Relaxed structures: C2/m TaSb2(20-1) on Fm-3m Cu(110)

3 cells of TaSb2(20-1) on 9 of Cu(110), with [112] along [1-10]; the film is strained by +2.1% and −0.3% in the plane and −0.3% along its normal. The learned potential PET-MAD placed the film on the substrate, for up to three pairs of terminations. DFT then relaxed up to 6 Å on each side of the interface, with the rest of the substrate held and the rest of the film rigid, and the same atoms of each slab alone.

The interface (90 Cu, 36 Sb and 18 Ta atoms), relaxed in r2SCAN+rVV10:
144
Lattice="-7.5718 0 0 -2.5239 -10.7081 0 0 0 40.32" pbc="T T F"
Cu -8.83 -8.925 7.194
Cu -6.306 -8.925 7.194
Cu -3.782 -8.925 7.194
Cu -8.83 -5.356 7.194
Cu -6.306 -5.356 7.194
Cu -3.782 -5.356 7.194
Cu -6.306 -1.787 7.194
Cu -3.782 -1.787 7.194
Cu -1.258 -1.787 7.194
Cu -7.568 -7.141 8.329
Cu -5.044 -7.141 8.329
Cu -2.52 -7.141 8.329
Cu -7.568 -3.571 8.329
Cu -5.044 -3.571 8.329
Cu -2.52 -3.571 8.329
Cu -7.568 -0.002 8.329
Cu -5.044 -0.002 8.329
Cu -2.52 -0.002 8.329
Cu -8.829 -8.923 9.627
Cu -6.305 -8.923 9.627
Cu -3.781 -8.923 9.627
Cu -8.829 -5.354 9.627
Cu -6.305 -5.354 9.627
Cu -3.781 -5.354 9.627
Cu -6.305 -1.784 9.627
Cu -3.781 -1.784 9.627
Cu -1.257 -1.784 9.627
Cu -7.57 -7.139 10.862
Cu -5.046 -7.139 10.862
Cu -2.523 -7.139 10.862
Cu -7.57 -3.57 10.862
Cu -5.046 -3.57 10.862
Cu -2.523 -3.57 10.862
Cu -7.57 0 10.862
Cu -5.046 0 10.862
Cu -2.523 0 10.862
Cu -8.834 -8.924 12.1
Cu -6.31 -8.924 12.1
Cu -3.786 -8.924 12.1
Cu -6.31 -5.354 12.1
Cu -3.786 -5.354 12.1
Cu -1.262 -5.354 12.1
Cu -6.31 -1.785 12.1
Cu -3.786 -1.785 12.1
Cu -1.262 -1.785 12.1
Cu -7.583 -10.706 13.368
Cu -7.579 -7.14 13.371
Cu -5.051 -7.141 13.355
Cu -2.527 -7.14 13.366
Cu -7.57 -3.565 13.376
Cu -5.054 -3.564 13.361
Cu -2.526 -3.564 13.361
Cu -7.57 -0.004 13.373
Cu -2.526 -0.001 13.364
Cu -8.84 -8.919 14.624
Cu -6.329 -8.932 14.622
Cu -3.792 -8.935 14.605
Cu -6.326 -5.358 14.612
Cu -8.83 -5.343 14.62
Cu -3.79 -5.346 14.597
Cu -6.317 -1.782 14.631
Cu -3.794 -1.773 14.611
Cu -1.258 -1.782 14.628
Cu -5.058 -7.162 15.829
Cu -2.527 -10.698 15.899
Cu -7.588 -7.154 15.914
Cu -2.526 -7.117 15.869
Cu -7.577 -3.551 15.928
Cu -5.07 -3.576 15.854
Cu -2.531 -3.54 15.861
Cu -5.066 -0.005 15.893
Cu -2.532 -0.004 15.876
Cu -8.801 -8.905 17.145
Cu -3.724 -8.912 17.106
Cu -6.35 -5.404 17.1
Cu -3.802 -5.345 17.087
Cu -1.27 -5.297 17.125
Cu -3.869 -1.798 17.13
Cu -6.282 -8.961 17.159
Cu -6.392 -1.773 17.155
Cu -1.306 -1.74 17.168
Cu -4.89 -7.198 18.241
Cu -2.347 -7.007 18.349
Cu -5.301 -3.687 18.293
Cu -2.717 -3.509 18.322
Cu -2.497 -10.57 18.44
Cu -7.449 -7.163 18.433
Cu -5.125 -0.071 18.387
Cu -2.521 -0.011 18.354
Cu -7.759 -3.519 18.475
Sb -6.382 -9.347 20.119
Sb -5.576 -5.805 20.166
Sb -1.849 -4.97 20.214
Sb -4.62 -2.213 20.157
Sb -1.031 -1.394 20.179
Sb -2.774 -8.536 20.27
Ta -7.901 -7.184 21.142
Ta -6.997 -3.586 21.127
Ta -6.178 -0.036 21.101
Ta -5.038 -7.89 22.185
Ta -4.173 -4.312 22.189
Ta -3.321 -0.735 22.184
Sb -3.401 -10.204 22.76
Sb -2.584 -6.623 22.774
Sb -1.709 -3.054 22.754
Sb -7.458 -9.182 23.181
Sb -6.622 -5.599 23.185
Sb -5.759 -2.02 23.179
Sb -5.201 -7.83 25.145
Sb -4.36 -4.261 25.145
Sb -3.518 -0.692 25.145
Sb -2.549 -10.418 25.467
Sb -1.708 -6.849 25.467
Sb -0.866 -3.279 25.467
Ta -7.653 -9.13 26.102
Ta -6.811 -5.561 26.102
Ta -5.97 -1.991 26.102
Ta -4.787 -9.827 27.24
Ta -3.946 -6.257 27.24
Ta -3.104 -2.688 27.24
Sb -2.32 -8.549 27.876
Sb -1.479 -4.979 27.876
Sb -0.638 -1.41 27.876
Sb -6.397 -7.558 28.198
Sb -5.556 -3.989 28.198
Sb -4.714 -0.419 28.198
Sb -4.993 -9.781 30.133
Sb -4.152 -6.212 30.133
Sb -3.311 -2.642 30.133
Sb -9.047 -8.786 30.566
Sb -8.205 -5.217 30.566
Sb -7.364 -1.647 30.566
Ta -6.581 -7.501 31.115
Ta -5.74 -3.931 31.115
Ta -4.898 -0.362 31.115
Ta -3.763 -8.203 32.15
Ta -2.921 -4.634 32.15
Ta -2.08 -1.064 32.15
Sb -9.707 -10.495 33.02
Sb -8.866 -6.925 33.02
Sb -8.024 -3.356 33.02
Sb -6.09 -9.515 33.255
Sb -5.248 -5.946 33.255
Sb -4.407 -2.377 33.255

The strained slab of C2/m TaSb2(20-1) alone (36 Sb and 18 Ta atoms), relaxed in r2SCAN+rVV10:
54
Lattice="-7.5718 0 0 -2.5239 -10.7081 0 0 0 26.88" pbc="T T F"
Sb -6.384 -9.435 6.844
Sb -5.543 -5.866 6.844
Sb -4.701 -2.296 6.844
Sb -2.734 -8.461 7.043
Sb -1.893 -4.892 7.043
Sb -1.052 -1.322 7.043
Ta -7.852 -7.176 7.931
Ta -7.01 -3.607 7.931
Ta -6.169 -0.038 7.931
Ta -5.113 -7.864 8.954
Ta -4.272 -4.295 8.954
Ta -3.43 -0.726 8.954
Sb -3.456 -10.159 9.452
Sb -2.615 -6.589 9.452
Sb -1.774 -3.02 9.452
Sb -7.498 -9.163 9.966
Sb -6.657 -5.594 9.966
Sb -5.815 -2.024 9.966
Sb -5.245 -7.816 11.915
Sb -4.403 -4.247 11.915
Sb -3.562 -0.677 11.915
Sb -2.593 -10.404 12.236
Sb -1.751 -6.834 12.236
Sb -0.91 -3.265 12.236
Ta -7.696 -9.116 12.872
Ta -6.855 -5.546 12.872
Ta -6.014 -1.977 12.872
Ta -4.831 -9.812 14.009
Ta -3.989 -6.243 14.009
Ta -3.148 -2.674 14.009
Sb -2.364 -8.534 14.645
Sb -1.523 -4.965 14.645
Sb -0.681 -1.395 14.645
Sb -6.441 -7.544 14.967
Sb -5.599 -3.974 14.967
Sb -4.758 -0.405 14.967
Sb -5.037 -9.766 16.902
Sb -4.196 -6.197 16.902
Sb -3.354 -2.628 16.902
Sb -9.09 -8.771 17.335
Sb -8.249 -5.202 17.335
Sb -7.408 -1.633 17.335
Ta -6.625 -7.486 17.884
Ta -5.784 -3.917 17.884
Ta -4.942 -0.347 17.884
Ta -3.806 -8.189 18.919
Ta -2.965 -4.619 18.919
Ta -2.124 -1.05 18.919
Sb -9.751 -10.48 19.789
Sb -8.909 -6.911 19.789
Sb -8.068 -3.341 19.789
Sb -6.134 -9.501 20.025
Sb -5.292 -5.931 20.025
Sb -4.451 -2.362 20.025
